Relaxed point defects in TlBiO3 (R-3)

Each is one defect in a periodic cell, named by the atoms that it adds and removes. Nearby atoms may have rearranged, and its site needn't be the most stable one. Unless it was free, the lattice is the bulk crystal's, which may come from another functional.

One O vacancy (Bi12O35Tl12), relaxed in r2SCAN+rVV10:
59
Lattice="-2.8172 -8.1324 6.6911 -8.4515 1.6265 6.6911 -8.4515 -1.6265 -6.6911" pbc="T T T"
Tl -8.468 -1.515 -4.157
Tl -8.6 -4.66 -2.716
O -10.676 -4.817 -1.173
O -7.338 -3.023 -1.218
O -4.519 -1.821 -1.186
O -10.195 -1.886 -1.109
O -13.092 -2.896 -0.872
Bi -11.31 -6.497 -0.054
Bi -5.587 -3.241 -0.026
Bi -8.426 -1.685 0.043
Bi -2.778 -1.622 0.039
Bi -11.28 -3.241 0.154
Bi -14.113 -1.493 0.38
O -9.49 -6.929 1.012
O -12.335 -7.947 1.106
O -6.295 -4.894 1.137
O -9.412 -3.153 1.207
O -3.87 -3.029 1.203
O -6.646 -1.842 1.184
O -1.041 -1.817 1.231
O -9.113 -0.045 1.203
O -3.471 0.011 1.205
O -11.851 -4.968 1.292
O -15.228 -3.134 1.357
O -12.158 -1.917 1.503
Tl -8.405 -5.058 2.531
Tl -14.06 -4.945 2.624
Tl -5.59 0.016 2.619
Tl -11.24 0.17 2.558
Tl -14.073 -8.241 4.131
Tl -8.47 -8.189 4.139
Tl -11.164 -3.211 4.059
Tl -5.644 -3.024 4.236
O -18.737 -6.177 5.246
O -16.273 -8.062 5.317
O -15.738 -4.86 5.265
O -10.608 -8.197 5.481
O -4.949 -8.132 5.491
O -13.025 -6.326 5.459
O -7.463 -6.348 5.512
O -10.221 -5.144 5.503
O -4.646 -5.038 5.501
O -7.796 -3.303 5.518
O -13.281 -3.227 5.493
O -10.172 -1.387 5.535
O -7.343 -0.256 5.625
Bi -16.851 -6.318 6.197
Bi -5.674 -6.512 6.639
Bi -14.025 -4.851 6.624
Bi -11.274 -6.566 6.662
Bi -8.493 -4.899 6.724
Bi -8.418 -1.65 6.73
O -15.246 -6.298 7.607
O -9.549 -6.331 7.893
O -12.363 -5.188 7.882
O -6.719 -5.132 7.88
O -9.204 -3.272 7.887
Tl -11.34 -3.316 9.3
Tl -11.25 -6.72 10.796

One O vacancy (Bi12O35Tl12, charge -2), loosely relaxed in r2SCAN+rVV10:
59
Lattice="-2.8172 -8.1324 6.6911 -8.4515 1.6265 6.6911 -8.4515 -1.6265 -6.6911" pbc="T T T"
Tl -8.544 -1.548 -4.102
Tl -8.474 -4.922 -2.554
O -10.28 -7.756 -1.33
O -10.671 -4.785 -1.24
O -7.345 -3.054 -1.208
O -10.158 -1.852 -1.197
O -4.538 -1.843 -1.191
O -13.062 -2.974 -1.071
Bi -11.278 -6.444 -0.03
Bi -5.598 -3.256 0.002
Bi -11.284 -3.213 0.036
Bi -8.423 -1.66 0.001
Bi -2.791 -1.626 0.026
Bi -14.104 -1.526 0.098
O -12.333 -7.934 1.119
O -9.604 -6.567 1.175
O -12.019 -4.859 1.175
O -15.225 -3.232 1.194
O -9.447 -3.099 1.161
O -3.867 -3.012 1.214
O -6.655 -1.813 1.16
O -1.033 -1.823 1.18
O -9.1 -0.016 1.165
O -3.481 0.011 1.189
O -6.25 -4.835 1.252
O -12.159 -1.829 1.308
Tl -14.121 -4.927 2.583
Tl -8.455 -4.934 2.585
Tl -11.142 0.041 2.612
Tl -5.605 0.072 2.703
Tl -14.108 -8.16 4.111
Tl -8.437 -8.168 4.074
Tl -11.302 -3.255 4.061
Tl -5.637 -3.132 4.133
O -16.174 -8.162 5.228
O -10.582 -8.177 5.447
O -10.189 -5.173 5.416
O -7.819 -3.328 5.439
O -7.437 -0.307 5.441
O -4.941 -8.144 5.484
O -7.415 -6.364 5.484
O -13.048 -6.303 5.512
O -4.64 -5.031 5.51
O -13.379 -3.273 5.533
O -10.251 -1.462 5.543
O -15.83 -5.039 5.594
Bi -11.271 -6.536 6.625
Bi -5.636 -6.506 6.648
Bi -16.913 -6.547 6.651
Bi -8.476 -4.915 6.661
Bi -8.44 -1.674 6.658
Bi -14.069 -4.884 6.772
O -9.519 -6.345 7.829
O -12.23 -5.072 7.837
O -9.225 -3.308 7.817
O -6.729 -5.134 7.859
O -15.024 -6.257 7.982
Tl -11.255 -3.273 9.321
Tl -11.21 -6.508 10.821

One O vacancy (Bi12O35Tl12, charge -1, atomic moments summing to 0.9 μB), relaxed in r2SCAN+rVV10:
59
Lattice="-2.8172 -8.1324 6.6911 -8.4515 1.6265 6.6911 -8.4515 -1.6265 -6.6911" pbc="T T T"
Tl -8.426 -1.507 -4.17
Tl -8.565 -4.76 -2.669
O -10.688 -4.799 -1.196
O -7.339 -3.033 -1.229
O -4.52 -1.838 -1.196
O -10.185 -1.882 -1.13
O -13.102 -2.98 -0.89
Bi -11.297 -6.488 -0.056
Bi -5.59 -3.257 -0.029
Bi -8.419 -1.677 0.021
Bi -2.794 -1.613 0.046
Bi -11.273 -3.244 0.131
Bi -14.083 -1.501 0.288
O -12.339 -7.953 1.105
O -9.541 -6.831 1.065
O -6.292 -4.88 1.154
O -9.404 -3.143 1.19
O -3.875 -3.027 1.203
O -6.639 -1.828 1.157
O -1.057 -1.796 1.241
O -9.102 -0.035 1.181
O -3.51 0.018 1.202
O -11.872 -4.945 1.278
O -15.234 -3.124 1.346
O -12.135 -1.884 1.448
Tl -8.43 -5.058 2.518
Tl -14.073 -4.927 2.632
Tl -11.203 0.154 2.563
Tl -5.615 0.04 2.66
Tl -14.005 -8.234 4.086
Tl -8.44 -8.169 4.127
Tl -11.189 -3.198 4.065
Tl -5.663 -3.06 4.21
O -16.143 -8.204 5.224
O -18.788 -6.126 5.223
O -15.763 -4.964 5.336
O -10.595 -8.185 5.46
O -4.968 -8.122 5.498
O -13.018 -6.321 5.454
O -7.458 -6.329 5.521
O -10.206 -5.132 5.487
O -4.677 -5.005 5.535
O -13.314 -3.252 5.492
O -7.795 -3.283 5.536
O -10.188 -1.397 5.562
O -7.378 -0.24 5.603
Bi -16.876 -6.468 6.298
Bi -11.273 -6.551 6.642
Bi -14.059 -4.877 6.648
Bi -5.675 -6.496 6.661
Bi -8.495 -4.883 6.729
Bi -8.425 -1.632 6.747
O -15.163 -6.291 7.725
O -9.551 -6.323 7.883
O -12.33 -5.151 7.853
O -6.738 -5.13 7.908
O -9.216 -3.266 7.898
Tl -11.341 -3.315 9.324
Tl -11.265 -6.649 10.813

One O vacancy (Bi12O35Tl12, charge +1, atomic moments summing to 0.8 μB), loosely relaxed in r2SCAN+rVV10:
59
Lattice="-2.8172 -8.1324 6.6911 -8.4515 1.6265 6.6911 -8.4515 -1.6265 -6.6911" pbc="T T T"
Tl -8.322 -1.528 -4.189
Tl -8.58 -4.679 -2.741
O -7.316 -3.006 -1.29
O -10.155 -1.929 -1.265
O -10.626 -4.915 -1.194
O -4.505 -1.799 -1.175
O -13.061 -3.019 -1.04
Bi -5.59 -3.237 -0.063
Bi -8.413 -1.659 -0.057
Bi -11.321 -6.515 0.011
Bi -11.233 -3.272 0.013
Bi -2.796 -1.614 0.087
Bi -14.057 -1.615 0.162
O -9.491 -6.883 1.084
O -6.312 -4.886 1.096
O -9.429 -3.104 1.121
O -6.671 -1.843 1.132
O -9.131 -0.038 1.103
O -12.362 -7.912 1.225
O -3.893 -3.044 1.209
O -11.871 -4.896 1.253
O -15.192 -3.071 1.337
O -12.153 -1.814 1.263
O -1.044 -1.816 1.27
O -3.496 0.007 1.269
Tl -8.412 -4.965 2.513
Tl -11.204 0.152 2.494
Tl -14.044 -4.91 2.619
Tl -5.674 -0.027 2.594
Tl -14.099 -8.215 4.095
Tl -8.383 -8.126 4.14
Tl -11.148 -3.18 4.072
Tl -5.686 -3.199 4.157
O -15.749 -4.896 5.26
O -10.595 -8.16 5.398
O -18.758 -6.288 5.374
O -13.021 -6.297 5.413
O -16.249 -8.083 5.452
O -10.198 -5.082 5.504
O -13.285 -3.222 5.458
O -4.945 -8.119 5.567
O -7.439 -6.309 5.557
O -4.636 -5.073 5.556
O -7.781 -3.267 5.57
O -10.182 -1.374 5.569
O -7.393 -0.208 5.607
Bi -16.857 -6.285 6.279
Bi -11.262 -6.542 6.606
Bi -14.016 -4.84 6.602
Bi -5.683 -6.511 6.723
Bi -8.486 -4.88 6.762
Bi -8.446 -1.634 6.758
O -15.227 -6.282 7.633
O -9.565 -6.33 7.877
O -12.356 -5.187 7.851
O -6.726 -5.115 7.945
O -9.171 -3.254 7.946
Tl -11.344 -3.326 9.3
Tl -11.343 -6.667 10.806

One O vacancy (Bi28O83Tl28, charge +2), relaxed in r2SCAN+rVV10:
139
Lattice="11.2686 9.7589 0 -2.8172 14.6384 0 2.8172 8.1324 13.3822" pbc="T T T"
Bi 0.021 6.471 0.012
Bi 2.825 8.092 0.001
Bi 8.421 8.123 0.031
Bi 8.499 17.885 0.043
Bi 8.395 21.129 0.045
Bi -0.052 3.223 0.062
O 4.944 4.84 1.139
O 2.115 9.76 1.127
O 1.724 12.761 1.071
O 4.957 14.65 1.15
O 1.728 16.467 1.071
O 1.737 2.903 1.229
O 1.756 6.714 1.218
O -1.02 7.889 1.217
O 4.563 7.873 1.194
O 7.743 9.755 1.204
O 4.565 11.631 1.189
O 10.169 11.554 1.212
O 7.395 12.79 1.173
O 10.587 14.619 1.237
O 7.415 16.459 1.187
O 4.604 17.63 1.188
O 7.786 19.5 1.247
O 4.543 21.347 1.202
O 7.354 22.55 1.232
O -1.108 11.73 1.258
Tl 2.863 14.598 2.52
Tl 2.842 4.889 2.624
Tl 0.029 9.735 2.631
Tl 5.61 9.736 2.603
Tl 8.431 14.621 2.625
Tl 5.618 19.497 2.627
Tl 8.35 24.378 2.688
Tl 2.83 11.374 4.11
Tl 8.41 11.378 4.11
Tl 0.023 16.24 4.112
Tl 5.636 16.255 4.092
Tl 11.253 16.258 4.09
Tl 2.825 21.146 4.088
Tl 8.456 21.102 4.112
O 1.072 4.647 5.446
O 6.747 24.136 5.421
O 9.141 25.987 5.448
O 3.498 6.478 5.461
O 1.057 8.348 5.474
O 6.694 8.353 5.465
O 3.897 9.536 5.477
O 0.701 11.351 5.488
O 6.323 11.368 5.479
O 3.871 13.226 5.472
O 9.489 13.212 5.467
O 1.076 14.403 5.471
O 6.709 14.411 5.47
O 3.496 16.238 5.459
O 9.135 16.241 5.474
O 1.04 18.089 5.46
O 6.681 18.098 5.481
O 3.892 19.295 5.467
O 9.533 19.288 5.475
O 6.329 21.113 5.479
O 9.513 22.971 5.475
Bi 2.82 8.116 6.636
Bi 0.007 12.99 6.645
Bi 5.63 13.007 6.643
Bi 11.264 12.993 6.612
Bi 2.811 17.878 6.621
Bi 8.448 17.88 6.64
Bi 5.639 22.762 6.626
Bi 5.638 9.749 6.695
Bi 2.815 14.629 6.69
Bi 8.448 14.626 6.688
Bi -0.011 19.502 6.675
Bi 5.628 19.506 6.696
Bi 11.272 19.497 6.703
Bi 8.459 24.378 6.686
O 2.126 6.499 7.849
O 10.219 14.4 7.836
O 2.111 16.269 7.839
O 1.761 19.29 7.827
O 4.937 21.154 7.85
O 4.598 24.18 7.838
O 7.76 26.021 7.828
O 10.188 27.838 7.832
O 4.566 8.323 7.854
O 1.767 9.511 7.868
O 4.938 11.388 7.854
O 1.748 13.21 7.86
O 7.368 13.223 7.866
O 4.58 14.42 7.852
O 7.764 16.265 7.856
O 4.541 18.1 7.86
O 10.191 18.083 7.86
O 7.393 19.283 7.858
O 10.578 21.138 7.861
O 7.362 22.988 7.864
O 10.22 24.162 7.851
Tl 2.813 11.369 9.238
Tl 8.465 11.4 9.239
Tl -0.034 16.243 9.229
Tl 11.254 16.228 9.226
Tl 5.661 16.3 9.225
Tl 2.806 21.105 9.204
Tl 8.456 21.129 9.242
Tl 2.73 8.117 10.741
Tl 5.575 13.143 10.678
Tl 2.781 17.695 10.693
Tl 8.499 17.864 10.737
Tl 5.64 22.77 10.765
Tl 11.308 22.77 10.768
Tl 8.503 27.658 10.754
O 6.802 11.252 12.039
O 3.954 19.605 12.046
O 3.845 9.934 12.203
O 6.702 14.821 12.178
O 3.922 15.961 12.161
O 9.517 16.048 12.188
O 6.395 17.827 12.176
O 11.952 17.861 12.208
O 9.496 19.721 12.178
O 1.02 20.925 12.198
O 6.714 20.922 12.156
O 12.339 20.887 12.196
O 9.161 22.759 12.155
O 6.745 24.617 12.152
O 12.368 24.614 12.204
O 9.576 25.832 12.199
O 6.404 27.66 12.18
O 9.501 29.485 12.221
O 3.544 12.937 12.26
O 0.763 17.917 12.281
O 3.357 22.747 12.419
Bi 2.851 20.886 13.214
Bi 2.866 24.62 13.192
Bi 5.712 19.46 13.313
Bi 8.51 24.394 13.339
Bi 5.73 26.04 13.35
Bi 8.453 14.628 13.352
Bi 11.24 19.491 13.365
Bi 8.467 21.153 13.369
